Relaxed point defects in HgZn7Mg24O32 (P4/mmm)

Each is one defect in a periodic cell, named by the atoms that it adds and removes. Nearby atoms may have rearranged, and its site needn't be the most stable one. Unless it was free, the lattice is the bulk crystal's, which may come from another functional.

One O vacancy (Hg2Mg48O63Zn14, charge +2), loosely relaxed in r2SCAN:
127
Lattice="6.0001 6.0001 0 -6.0001 6.0001 0 0 0 17.0528" pbc="T T T"
O -4.43 4.431 0.035
O -1.603 4.397 0.041
O 1.604 4.396 0.041
O 4.43 4.433 0.037
O -4.431 7.565 0.037
O -1.605 7.603 0.04
O 1.603 7.602 0.04
O 4.429 7.568 0.035
Hg -0.001 -0.001 0.185
Mg 1.639 1.64 2.149
O -0.002 2.934 2.092
Mg -4.357 4.359 2.148
Mg 4.358 4.358 2.149
O -3.068 6.002 2.091
O 3.066 6 2.091
Mg 4.359 7.639 2.148
O 0.001 9.068 2.091
Mg -1.505 4.498 2.185
Mg 1.503 4.497 2.185
Mg -1.502 7.504 2.185
Mg 1.501 7.503 2.185
O 2.999 2.998 2.272
O 0 5.999 2.311
O 3.001 8.998 2.272
O 4.55 4.55 4.21
O -4.549 7.449 4.211
O 4.549 7.449 4.21
O 1.449 10.55 4.21
Mg -3.001 3 4.32
Zn -0.001 2.999 4.307
Mg 3.001 3 4.32
O -1.51 4.49 4.28
O 1.508 4.49 4.28
Zn -3 5.999 4.308
Mg 0 6 4.333
Zn 2.999 5.999 4.308
O -1.51 7.509 4.28
O 1.509 7.508 4.28
Zn -0.001 9 4.307
Mg -0.001 0 4.48
O 3 3 6.346
O 3 8.999 6.346
O 0 -0.001 6.426
Mg -1.507 1.506 6.45
Mg 1.506 1.506 6.449
O 0 2.987 6.425
Mg -1.5 4.5 6.421
Mg 1.499 4.5 6.422
O -3.013 5.999 6.425
O -0.001 5.999 6.366
O 3.012 6 6.426
Mg -1.5 7.499 6.422
Mg 1.499 7.499 6.421
O -0.001 9.012 6.424
Mg 4.494 4.494 6.451
Mg 1.506 10.493 6.45
O -1.504 1.504 8.526
O 1.504 1.503 8.526
Mg 0 3.001 8.532
O -4.496 4.495 8.526
O -1.503 4.497 8.512
O 1.502 4.497 8.513
O 4.495 4.495 8.526
Mg -2.999 6 8.532
Zn -0.001 5.999 8.536
Mg 2.998 5.999 8.533
O -1.502 7.501 8.512
O 1.501 7.501 8.512
Mg 0 8.998 8.532
Zn 0 -0.001 8.566
Zn 2.999 2.999 8.556
Zn 3 8.999 8.557
Mg -1.501 1.5 10.641
Mg 1.5 1.5 10.641
O 0 2.999 10.604
Mg -4.499 4.499 10.642
Mg -1.503 4.497 10.631
Mg 1.502 4.497 10.631
Mg 4.499 4.499 10.641
O -3.001 6 10.604
O 3 6 10.604
Mg -1.502 7.502 10.631
Mg 1.502 7.502 10.631
O 0 9 10.604
O 0 0 10.684
O -3.001 2.999 10.68
O 3 2.999 10.68
O 0 5.999 10.665
Mg 0 -0.001 12.745
Zn -0.001 2.999 12.737
Mg 3 2.999 12.737
Zn -3 5.999 12.737
Mg 0 6 12.704
Zn 2.998 5.999 12.737
Zn -0.001 8.999 12.737
Mg 2.999 9 12.737
O 1.499 1.499 12.769
O -1.506 4.493 12.75
O 1.505 4.493 12.75
O 4.5 4.5 12.769
O -1.507 7.505 12.75
O 1.505 7.505 12.75
O 4.5 7.498 12.769
O 1.499 10.5 12.769
O 0 5.999 14.716
O 0 0 14.829
O -3 3 14.826
O 3 3 14.826
Mg -1.511 4.489 14.831
Mg 1.511 4.489 14.831
Mg -1.511 7.511 14.831
Mg 1.511 7.51 14.832
Mg -1.501 1.501 14.853
Mg 1.501 1.5 14.851
Mg -4.499 4.499 14.852
Mg 4.499 4.499 14.852
O 0 3.003 14.974
O -2.996 6 14.973
O 2.996 5.999 14.974
O -0.001 8.996 14.975
Zn -3 2.999 16.942
Zn 3 2.999 16.942
Mg 0 3.011 17.041
Mg -2.988 5.999 17.041
Hg 0 6 17.002
Mg 2.987 6 17.041
Mg -0.001 8.988 17.042

One O vacancy (Hg2Mg48O63Zn14, charge +1, atomic moments summing to 0.7 μB), loosely relaxed in r2SCAN:
127
Lattice="6.0001 6.0001 0 -6.0001 6.0001 0 0 0 17.0528" pbc="T T T"
O -1.6 4.401 0.028
O 1.599 4.402 0.028
O -1.6 7.598 0.028
O 1.599 7.598 0.028
Hg 0 -0.001 0.677
Mg -1.632 1.631 2.149
Mg 1.631 1.631 2.149
O 0 2.974 2.1
Mg -4.37 4.369 2.149
Mg 4.369 4.369 2.149
O -3.027 5.999 2.099
O 3.026 5.999 2.099
O 0 9.025 2.1
Mg -1.498 4.501 2.171
Mg 1.498 4.501 2.171
Mg -1.499 7.498 2.171
Mg 1.498 7.498 2.171
O -3.001 3 2.278
O 3 3 2.278
O 0 6 2.325
O 1.462 1.461 4.229
O 4.537 4.537 4.23
O 4.537 7.461 4.229
O 1.462 10.537 4.229
Mg -3 2.999 4.318
Zn -0.001 3.006 4.3
Mg 2.999 2.999 4.318
O -1.509 4.491 4.29
O 1.508 4.491 4.29
Zn -2.994 5.999 4.3
Mg 0 5.999 4.331
Zn 2.993 5.999 4.3
O -1.509 7.507 4.29
O 1.509 7.508 4.29
Zn -0.001 8.992 4.3
Mg 6 5.999 4.424
O 0 -0.001 6.402
Mg -1.504 1.503 6.433
Mg 1.503 1.503 6.433
O -3 3 6.351
O 0 2.989 6.43
O 3 2.999 6.351
Mg -4.497 4.497 6.433
Mg -1.501 4.499 6.417
Mg 1.5 4.499 6.417
Mg 4.497 4.496 6.433
O -3.011 6 6.43
O 0 6 6.369
O 3.01 5.999 6.431
Mg -1.501 7.5 6.417
Mg 1.5 7.5 6.417
O 0 9.01 6.43
O -1.502 1.501 8.518
O 1.501 1.501 8.518
Mg -0.001 2.999 8.53
O -1.503 4.497 8.508
O 1.501 4.498 8.508
O 4.498 4.497 8.518
Mg -3.001 6 8.53
Zn -0.001 5.999 8.533
Mg 3 5.999 8.53
O -1.502 7.501 8.508
O 1.501 7.501 8.508
Mg -0.001 9 8.53
Zn 2.999 8.999 8.55
O 1.501 10.498 8.518
Zn 2.999 2.999 8.55
Zn 5.999 5.999 8.562
Mg -1.5 1.5 10.645
Mg 1.5 1.5 10.645
O 0 2.998 10.595
Mg -4.5 4.5 10.645
Mg -1.504 4.496 10.632
Mg 1.503 4.496 10.632
Mg 4.5 4.5 10.645
O -3.002 6 10.595
O 3.001 6 10.595
Mg -1.504 7.503 10.632
Mg 1.503 7.503 10.632
O 0 9.001 10.595
O 0 0 10.681
O -3 3 10.671
O 3 3 10.672
O 0 6 10.654
Mg -3 2.999 12.746
Zn -0.001 2.992 12.749
Mg 3 3 12.747
O -1.506 4.494 12.736
O 1.505 4.494 12.736
Zn -3.008 5.999 12.748
Mg 0 6 12.7
Zn 3.007 5.999 12.749
O -1.506 7.505 12.736
O 1.505 7.505 12.736
Zn -0.001 9.007 12.749
Mg 0 -0.001 12.763
O -1.502 1.5 12.761
O 1.501 1.501 12.761
O 4.499 4.499 12.761
O 1.501 10.498 12.761
O 0 6 14.7
O 0 -0.001 14.817
O -3 3 14.813
O 3 3 14.813
Mg -1.514 4.486 14.83
Mg 1.514 4.486 14.83
Mg -1.514 7.514 14.83
Mg 1.514 7.514 14.83
Mg -1.475 1.475 14.888
Mg 1.474 1.475 14.889
Mg -4.525 4.525 14.888
Mg 4.525 4.525 14.889
O 0 3.014 14.952
O -2.986 6 14.952
O 2.986 6 14.952
O 0 8.986 14.952
Zn -3 3 16.934
Zn 3 3 16.935
O -1.568 1.568 17.045
O 1.568 1.568 17.045
Mg 0 2.986 17.027
O -4.432 4.432 17.045
O 4.431 4.432 17.045
Mg -3.013 6 17.026
Hg 0 6 16.998
Mg 3.013 6 17.027
Mg 0 9.014 17.027

One Hg vacancy (HgMg48O64Zn14, charge -2), relaxed in r2SCAN:
127
Lattice="6.0001 6.0001 0 -6.0001 6.0001 0 0 0 17.0528" pbc="T T T"
O -1.569 1.572 -0.002
O 1.569 1.572 -0.001
Mg 0.001 2.881 -0.002
O -1.57 10.429 -0.001
O 1.569 10.429 -0.002
Mg -1.46 1.462 2.073
Mg 1.46 1.462 2.073
O 0 3.008 2.111
Mg -4.54 4.539 2.073
Mg 4.54 4.54 2.074
O -2.995 6.001 2.111
O 2.995 6.001 2.111
O 0 8.993 2.11
Mg -1.523 4.478 2.151
Mg 1.523 4.478 2.152
Mg -1.523 7.523 2.152
Mg 1.523 7.523 2.152
O 0 0 2.31
O -3 3 2.259
O 3 3 2.259
O 0 6 2.353
Zn 0 2.983 4.243
Zn -3.018 6.001 4.243
Zn 3.019 6.001 4.243
Zn 0 9.018 4.243
Mg 0 0.001 4.284
O -1.504 1.505 4.315
O 1.504 1.505 4.315
Mg -3 3.001 4.278
Mg 3 3 4.278
O -4.496 4.496 4.315
O -1.505 4.496 4.315
O 1.505 4.496 4.315
O 4.496 4.496 4.314
Mg 0 6 4.32
O -1.505 7.505 4.315
O 1.505 7.505 4.315
O 0 0.001 6.379
Mg -1.5 1.501 6.399
Mg 1.5 1.501 6.399
O -3 3 6.384
O 3 3 6.385
Mg -4.5 4.5 6.399
Mg -1.504 4.497 6.401
Mg 1.504 4.497 6.401
Mg 4.5 4.5 6.399
O 0 6 6.384
Mg -1.504 7.504 6.401
Mg 1.504 7.504 6.401
O 0 3.001 6.458
O -3 6 6.458
O 3 6 6.458
O 0 9 6.458
Zn 0.001 0.001 8.522
O -1.5 1.5 8.523
O 1.5 1.5 8.523
Zn -3 3.001 8.521
Mg 0 2.999 8.524
Zn 3 3.001 8.522
O -4.501 4.501 8.523
O -1.5 4.501 8.523
O 1.5 4.501 8.523
O 4.501 4.501 8.523
Mg -3.001 6.001 8.524
Zn 0 6.001 8.521
Mg 3.001 6 8.524
O -1.5 7.501 8.523
O 1.5 7.501 8.522
Mg 0 9.002 8.524
Mg -1.5 1.5 10.649
Mg 1.5 1.501 10.649
O 0 3.001 10.588
Mg -4.5 4.5 10.649
Mg -1.504 4.497 10.646
Mg 1.504 4.497 10.646
Mg 4.5 4.5 10.649
O -3 6.001 10.588
O 3 6 10.588
Mg -1.504 7.504 10.646
Mg 1.504 7.504 10.646
O 0 9 10.588
O 0 0 10.667
O -3 3 10.66
O 3 3 10.661
O 0 6.001 10.66
O -1.504 1.505 12.733
O 1.504 1.505 12.734
O -4.496 4.496 12.734
O -1.505 4.496 12.733
O 1.505 4.496 12.733
O 4.496 4.496 12.734
Mg 0 6 12.726
O -1.504 7.505 12.732
O 1.505 7.505 12.732
Mg 0 0 12.765
Mg -3 3 12.77
Zn 0 2.982 12.804
Mg 3 3 12.77
Zn -3.019 6.001 12.803
Zn 3.019 6.001 12.804
Zn 0 9.019 12.804
O 0 0.001 14.741
O 0 6 14.696
O -3.001 3.001 14.79
O 3 3.001 14.79
O 0 3.005 14.94
Mg -1.522 4.477 14.895
Mg 1.522 4.477 14.895
O -2.992 6 14.938
O 2.992 5.999 14.938
Mg -1.522 7.524 14.895
Mg 1.522 7.523 14.895
O 0 8.995 14.94
Mg -4.539 4.541 14.974
Mg 4.539 4.541 14.975
Mg -4.537 7.461 14.974
Mg 4.538 7.46 14.974
Zn -3 3.001 17.045
Zn 3 3 17.048
Mg -3.12 6.001 17.049
Hg 0 6.001 17.049
Mg 3.12 6.001 17.05
O -1.587 4.418 17.05
O 1.587 4.417 17.051
O -1.587 7.583 17.05
O 1.588 7.583 17.05
Mg 0 9.121 17.05

One interstitial O atom (Hg2Mg48O65Zn14, charge -2), loosely relaxed in r2SCAN:
129
Lattice="6.0001 6.0001 0 -6.0001 6.0001 0 0 0 17.0528" pbc="T T T"
Hg -0.062 5.999 0.04
Hg -5.912 6 0.075
O -4.173 6 1.246
O 0.019 2.986 2.093
O 2.981 5.999 2.11
O 0.019 9.013 2.094
Mg 1.534 4.494 2.189
Mg 4.472 4.503 2.199
Mg 1.535 7.505 2.189
Mg 4.471 7.498 2.2
O -2.997 3.002 2.293
Mg -4.494 4.503 2.317
Mg -1.453 4.459 2.262
Mg -4.493 7.497 2.318
Mg -1.454 7.54 2.262
O -2.996 8.999 2.292
O 0.152 6 2.385
O 5.716 6.001 2.533
O -2.48 6 2.688
Zn 3.004 6 4.301
O 1.48 1.527 4.399
Mg -2.974 2.998 4.361
Zn 0.016 2.974 4.358
O 1.534 4.488 4.368
O 4.456 4.485 4.42
Mg -0.009 6 4.354
Mg 5.938 6 4.415
O 1.534 7.512 4.368
O 4.456 7.515 4.421
Mg -2.974 9.002 4.359
Zn 0.016 9.026 4.359
O 1.479 10.473 4.398
O -1.394 4.377 4.462
Zn -2.954 6 4.471
O -1.394 7.623 4.462
Mg 1.507 4.502 6.44
O 0.01 6 6.435
O 5.999 6 6.448
Mg 1.506 7.499 6.44
Mg 1.491 1.515 6.466
O 0.017 2.983 6.546
O 2.993 2.995 6.453
Mg -1.467 4.47 6.47
Mg 4.483 4.498 6.463
O -2.991 6 6.486
O 2.993 6 6.521
Mg -1.467 7.531 6.47
Mg 4.483 7.503 6.464
O 0.016 9.017 6.546
O 2.992 9.005 6.455
Mg 1.491 10.486 6.465
Zn 2.986 3.003 8.544
O -4.5 4.511 8.549
O -1.504 4.504 8.543
O 1.494 4.502 8.549
O 4.492 4.498 8.55
Mg -3.001 6 8.536
Zn 0.007 6 8.537
Mg 2.99 6 8.543
Zn 5.986 6 8.544
O -4.5 7.489 8.55
O -1.504 7.497 8.543
O 1.494 7.499 8.549
Zn 2.986 8.997 8.545
Mg 0.002 2.998 8.551
O 4.492 7.502 8.55
Mg 0.002 9.003 8.552
Mg 1.492 1.5 10.625
O -0.007 3.002 10.578
O 2.992 3.001 10.64
Mg -1.507 4.503 10.618
Mg 1.495 4.505 10.627
Mg 4.49 4.504 10.622
O -3.009 6 10.57
O -0.006 6 10.641
O 2.991 6 10.575
O 5.994 6 10.639
Mg -1.507 7.497 10.618
Mg 1.495 7.495 10.628
Mg 4.489 7.496 10.623
O -0.007 8.999 10.578
O 2.992 9 10.641
Mg 1.492 10.5 10.625
O 1.48 1.511 12.672
Zn -0.037 3.015 12.723
Mg 2.993 3.02 12.69
O -1.525 4.508 12.662
O 1.487 4.505 12.683
O 4.481 4.512 12.669
Zn -3.018 6 12.703
Mg -0.009 6 12.695
Mg 5.968 6 12.684
O -1.526 7.493 12.662
O 1.487 7.495 12.683
O 4.481 7.488 12.67
Zn -0.037 8.985 12.723
Mg 2.993 8.981 12.691
O 1.479 10.49 12.672
Zn 2.977 6 12.754
Mg 1.468 1.548 14.738
O 3.01 3.041 14.662
O -0.018 6 14.67
O 5.954 6 14.656
O 3.01 8.959 14.663
Mg 1.468 10.452 14.738
O -0.065 3.053 14.801
Mg -1.543 4.474 14.793
Mg 1.5 4.486 14.849
Mg 4.476 4.493 14.839
O -2.999 6 14.797
Mg -1.543 7.526 14.793
Mg 1.5 7.514 14.849
Mg 4.476 7.508 14.841
O -0.065 8.947 14.802
O 2.982 6 14.891
O 1.521 1.824 16.63
O 1.521 10.175 16.63
Mg -3.059 6.001 16.828
Mg -0.017 3.001 16.983
Zn 2.967 3.007 17.031
O -1.622 4.41 16.989
O 4.392 4.419 16.994
O 1.576 4.477 17.03
Mg 3.003 6.001 17.036
O 1.576 7.523 17.03
O -1.622 7.591 16.988
O 4.393 7.581 16.995
Mg -0.017 9 16.984
Zn 2.967 8.994 17.032

One interstitial O atom (Hg2Mg48O65Zn14, charge -1, atomic moments summing to 0.9 μB), relaxed in r2SCAN:
129
Lattice="6.0001 6.0001 0 -6.0001 6.0001 0 0 0 17.0528" pbc="T T T"
Hg -0.038 6 0.02
Hg -5.89 6 0.101
O -3.916 6 1.431
O 0.006 2.989 2.079
O 2.979 6 2.099
O 0.006 9.011 2.079
Mg -1.443 4.425 2.224
Mg 1.531 4.499 2.186
Mg 4.451 4.5 2.188
Mg 1.531 7.502 2.186
Mg 4.45 7.5 2.189
Mg -1.443 7.576 2.225
Mg 1.458 1.568 2.292
O -3.006 3.006 2.279
O 2.994 2.995 2.279
Mg 1.458 10.432 2.292
O 0.138 6 2.364
O 5.765 6 2.433
O -2.431 6 2.674
O 1.524 4.485 4.347
Mg -0.006 6 4.35
Zn 2.989 6 4.306
O 1.524 7.516 4.347
O 1.48 1.515 4.363
Mg -2.979 2.998 4.352
Zn 0.009 2.985 4.373
O -1.413 4.399 4.43
O 4.468 4.494 4.372
Mg 5.948 6 4.371
O 4.468 7.506 4.372
O -1.414 7.601 4.43
Mg -2.979 9.002 4.351
Zn 0.009 9.015 4.373
O 1.48 10.485 4.363
Zn -2.985 6 4.471
O 2.991 2.996 6.432
Mg 1.504 4.502 6.437
Mg 4.484 4.501 6.447
O 0.007 6 6.423
O 5.996 6 6.417
Mg 1.504 7.498 6.437
Mg 4.484 7.5 6.448
O 2.991 9.005 6.432
Mg 1.486 1.513 6.458
O 0.011 2.985 6.522
Mg -1.476 4.476 6.462
O -3 6 6.48
O 2.995 6 6.496
Mg -1.476 7.524 6.462
O 0.011 9.016 6.522
Mg 1.486 10.488 6.458
Mg -0.002 2.997 8.547
Zn 2.984 3.003 8.542
O -4.506 4.511 8.541
O -1.508 4.502 8.537
O 1.492 4.502 8.54
O 4.49 4.498 8.539
Mg -3.006 6 8.54
Zn 0 6 8.539
Mg 2.991 6 8.539
Zn 5.98 6 8.54
O -4.506 7.489 8.541
O -1.508 7.499 8.537
O 1.492 7.498 8.54
O 4.49 7.502 8.539
Mg -0.002 9.003 8.547
Zn 2.984 8.997 8.542
Mg 1.49 1.501 10.625
O -0.009 3.001 10.585
O 2.99 3.001 10.648
Mg -1.511 4.5 10.621
Mg 1.495 4.503 10.626
Mg 4.488 4.502 10.624
O -3.011 6 10.581
O 2.991 6 10.583
O 5.99 6 10.649
Mg -1.51 7.5 10.62
Mg 1.495 7.497 10.626
Mg 4.487 7.498 10.624
O -0.009 8.999 10.585
O 2.99 9 10.648
Mg 1.49 10.499 10.625
O -0.008 6 10.65
O 1.477 1.513 12.691
Zn -0.037 3.011 12.728
Mg 2.989 3.015 12.703
O -1.527 4.505 12.683
O 1.487 4.501 12.7
O 4.477 4.507 12.694
Zn -3.027 6 12.707
Mg -0.01 6 12.698
Zn 2.979 6 12.747
Mg 5.969 6 12.695
O -1.527 7.495 12.683
O 1.487 7.499 12.7
O 4.477 7.494 12.694
Zn -0.037 8.989 12.728
Mg 2.989 8.986 12.703
O 1.477 10.487 12.691
O 2.998 3.025 14.712
O -0.018 6 14.686
O 5.964 6 14.679
O 2.998 8.975 14.712
Mg 1.463 1.538 14.764
O -0.053 3.045 14.843
Mg -1.535 4.479 14.792
Mg 1.502 4.492 14.838
Mg 4.479 4.499 14.846
O -3.001 6 14.82
Mg -1.535 7.522 14.792
Mg 1.502 7.509 14.838
Mg 4.479 7.502 14.846
O -0.053 8.956 14.843
Mg 1.463 10.462 14.764
O 2.983 6 14.907
O 1.502 1.727 16.721
O 1.502 10.273 16.721
Mg -3.027 6 16.833
Mg -0.024 3.002 16.978
Zn 2.968 2.995 17.015
O -1.621 4.414 17.009
O 1.582 4.444 17.026
O 4.405 4.423 17.014
Mg 3.011 6 17.028
O -1.622 7.586 17.009
O 1.582 7.557 17.026
O 4.406 7.577 17.014
Mg -0.024 8.999 16.978
Zn 2.969 9.005 17.015

One interstitial Mg atom (Hg2Mg49O64Zn14, charge +2), loosely relaxed in r2SCAN:
129
Lattice="6.0001 6.0001 0 -6.0001 6.0001 0 0 0 17.0528" pbc="T T T"
O -4.411 4.413 0.012
O 1.548 4.423 0.026
O 4.386 4.397 0.045
Mg 2.974 6 0.009
O -4.41 7.585 0.01
O 1.548 7.575 0.028
O 4.387 7.602 0.046
Mg -1.61 4.085 1.822
Mg -1.608 7.907 1.832
O -3.023 5.999 2.012
O -0.027 2.975 2.1
O -0.027 9.024 2.103
Mg 1.466 1.531 2.198
Mg 1.523 4.467 2.202
Mg 4.463 4.553 2.218
O 2.994 5.999 2.154
Mg 4.462 7.445 2.219
Mg 1.524 7.532 2.203
Mg 1.465 10.468 2.199
O 2.938 3.038 2.312
O 2.937 8.961 2.313
O 0.152 6 2.42
O 5.992 6 2.357
Zn -1.555 5.993 3.184
O -1.514 1.517 4.337
O 1.469 1.491 4.349
O -1.514 10.48 4.336
O 1.472 10.511 4.35
Zn -0.023 2.991 4.37
Mg 2.967 3.004 4.366
O -1.587 4.524 4.399
O 1.508 4.461 4.374
Zn 3.049 5.999 4.37
Mg 5.937 5.999 4.373
O -1.591 7.469 4.394
O 1.508 7.539 4.376
Zn -0.021 9.008 4.37
Mg 2.968 8.996 4.366
Mg 0.313 6.001 4.545
Mg -3.31 6.003 4.674
O 2.981 2.99 6.425
O 5.981 6 6.415
O 2.981 9.008 6.426
Mg 1.439 1.541 6.54
O -0.025 3.012 6.494
Mg -1.518 4.493 6.518
Mg 1.513 4.471 6.522
Mg 4.48 4.491 6.477
O -0.002 6 6.461
O 2.986 5.999 6.481
Mg -1.517 7.506 6.517
Mg 1.513 7.528 6.523
Mg 4.48 7.508 6.478
O -0.025 8.987 6.493
Mg 1.441 10.459 6.538
O -3.049 6.001 6.554
O 1.461 1.503 8.573
Mg -0.031 3.004 8.588
Zn 2.972 2.996 8.587
O -1.525 4.494 8.568
O 1.48 4.499 8.564
O 4.474 4.495 8.551
Mg -3.029 5.999 8.588
Zn -0.027 5.999 8.59
Mg 2.984 5.999 8.576
Zn 5.957 6 8.578
O -1.525 7.504 8.568
O 1.48 7.498 8.564
O 4.474 7.504 8.551
Mg -0.031 8.994 8.589
Zn 2.971 9.002 8.587
O 1.46 10.496 8.572
O -0.023 3 10.629
O -3.022 5.999 10.627
O 2.982 5.999 10.622
O -0.023 8.998 10.629
Mg 1.478 1.502 10.656
O 2.981 3 10.686
Mg -1.522 4.497 10.659
Mg 1.485 4.498 10.655
Mg 4.477 4.499 10.654
O -0.019 5.999 10.684
O 5.976 5.999 10.682
Mg -1.522 7.501 10.659
Mg 1.484 7.501 10.655
Mg 4.477 7.499 10.654
O 2.981 8.998 10.686
Mg 1.478 10.496 10.657
O 1.475 1.509 12.745
Zn -0.036 2.998 12.737
Mg 2.977 3.004 12.729
O 1.479 4.494 12.75
Zn -3.035 5.999 12.735
Mg -0.022 5.999 12.71
Zn 2.965 5.999 12.736
Mg 5.974 5.999 12.706
O 1.478 7.504 12.749
Zn -0.036 9.001 12.738
Mg 2.977 8.995 12.73
O 1.475 10.49 12.745
O -1.531 4.496 12.753
O 4.466 4.505 12.752
O -1.531 7.502 12.753
O 4.466 7.494 12.751
O -0.016 5.999 14.714
O 5.979 6 14.713
Mg 1.488 1.502 14.803
O 2.976 3.01 14.789
Mg -1.52 4.489 14.816
Mg 1.483 4.507 14.815
Mg 4.472 4.501 14.82
Mg -1.519 7.51 14.817
Mg 1.482 7.491 14.814
Mg 4.471 7.498 14.819
O 2.975 8.989 14.789
Mg 1.487 10.497 14.804
O -0.009 2.986 14.94
O -3.027 6 14.927
O -0.01 9.013 14.941
O 2.983 5.999 14.976
Zn 2.943 3.042 16.857
Zn 2.941 8.956 16.855
Mg 0.035 2.955 16.981
O -1.61 4.383 16.959
Mg -3.046 5.999 16.967
Hg 5.972 5.999 17.03
O -1.609 7.615 16.964
Mg 0.033 9.042 16.984
Hg -0.04 5.999 17.05

One interstitial Mg atom (Hg2Mg49O64Zn14, charge +1, atomic moments summing to 0.8 μB), loosely relaxed in r2SCAN:
129
Lattice="6.0001 6.0001 0 -6.0001 6.0001 0 0 0 17.0528" pbc="T T T"
O 1.572 1.589 0.001
O 4.382 4.408 0.038
Mg 2.951 5.999 0.002
O 4.382 7.592 0.039
O 1.572 10.41 0.002
Hg -0.137 5.998 0.228
Mg -1.654 4.06 1.746
Mg -1.652 7.932 1.754
O -3.048 5.999 2.042
O -0.043 2.977 2.107
O -0.044 9.022 2.107
Mg 1.454 1.529 2.203
Mg 1.532 4.465 2.202
Mg 4.471 4.56 2.224
O 3.023 6 2.159
Mg 4.471 7.438 2.225
Mg 1.532 7.535 2.201
Mg 1.454 10.469 2.204
O 2.925 3.043 2.337
O 2.924 8.956 2.338
O 5.996 6 2.386
O 0.329 6.001 2.625
Zn -1.462 5.992 3.097
O -1.502 1.525 4.358
O 1.478 1.487 4.372
Zn -0.016 3.016 4.363
Mg 2.984 2.988 4.373
O 1.54 4.44 4.447
O -1.577 4.555 4.409
Zn 3.053 6 4.368
Mg 5.953 6 4.383
O -1.578 7.44 4.405
O 1.541 7.56 4.448
Zn -0.015 8.982 4.362
Mg 2.985 9.011 4.374
O -1.502 10.473 4.357
O 1.478 10.512 4.372
Mg -3.25 6 4.629
Mg 0.341 6.001 4.601
O -3.004 3.02 6.449
O 5.981 5.999 6.427
O -3.003 8.979 6.447
Mg 1.446 1.535 6.525
O -0.022 3.011 6.511
Mg -1.51 4.499 6.517
Mg 1.528 4.459 6.535
Mg 4.485 4.49 6.479
O -3.046 6 6.547
O 0.008 5.999 6.505
O 2.995 5.999 6.502
Mg -1.51 7.499 6.516
Mg 1.528 7.539 6.536
Mg 4.485 7.509 6.479
O -0.023 8.988 6.51
Mg 1.446 10.465 6.525
O 1.464 1.5 8.573
Mg -0.027 3.003 8.586
Zn 2.979 2.988 8.583
O -1.521 4.499 8.576
O 1.488 4.496 8.578
O 4.477 4.492 8.56
Mg -3.028 6 8.582
Zn -0.019 5.999 8.603
Mg 2.991 5.999 8.575
Zn 5.958 6 8.568
O -1.521 7.499 8.576
O 1.487 7.502 8.578
O 4.476 7.507 8.56
Mg -0.027 8.995 8.586
Zn 2.978 9.01 8.584
O 1.464 10.499 8.572
O -0.023 3.001 10.624
O -3.022 6 10.62
O 2.982 5.999 10.616
O -0.023 8.998 10.624
Mg 1.478 1.502 10.653
O 2.981 2.999 10.679
Mg -1.521 4.499 10.663
Mg 1.484 4.499 10.661
Mg 4.477 4.499 10.653
O -0.019 5.999 10.687
O 5.977 6 10.668
Mg -1.521 7.5 10.663
Mg 1.484 7.499 10.661
Mg 4.477 7.5 10.653
O 2.981 9 10.679
Mg 1.478 10.497 10.653
O 1.473 1.508 12.726
Zn -0.038 2.999 12.744
Mg 2.971 3.008 12.721
O -1.535 4.498 12.744
O 1.47 4.499 12.742
O 4.463 4.506 12.732
Zn -3.038 6 12.74
Mg -0.025 6 12.725
Zn 2.959 6 12.742
Mg 5.972 6 12.693
O -1.535 7.5 12.744
O 1.47 7.501 12.742
O 4.464 7.493 12.732
Zn -0.038 9 12.744
Mg 2.971 8.991 12.721
O 1.472 10.491 12.726
O 2.959 3.022 14.737
O -0.028 5.999 14.73
O 5.976 6 14.681
O 2.958 8.976 14.737
Mg 1.479 1.503 14.794
Mg -1.52 4.497 14.821
Mg 1.455 4.529 14.837
Mg 4.467 4.506 14.812
Mg -1.519 7.502 14.822
Mg 1.454 7.47 14.837
Mg 4.467 7.493 14.812
Mg 1.479 10.496 14.794
O -0.017 2.975 14.912
O -3.047 6 14.907
O 2.986 6 14.946
O -0.017 9.024 14.912
Zn 2.916 3.068 16.791
Zn 2.913 8.929 16.789
O -1.679 4.299 16.878
O -1.677 7.698 16.882
Mg 0.023 2.968 16.965
O 1.547 4.421 17.032
Mg -3.05 5.999 16.961
Hg 5.965 6 17.036
O 1.546 7.576 17.033
Mg 0.022 9.03 16.967
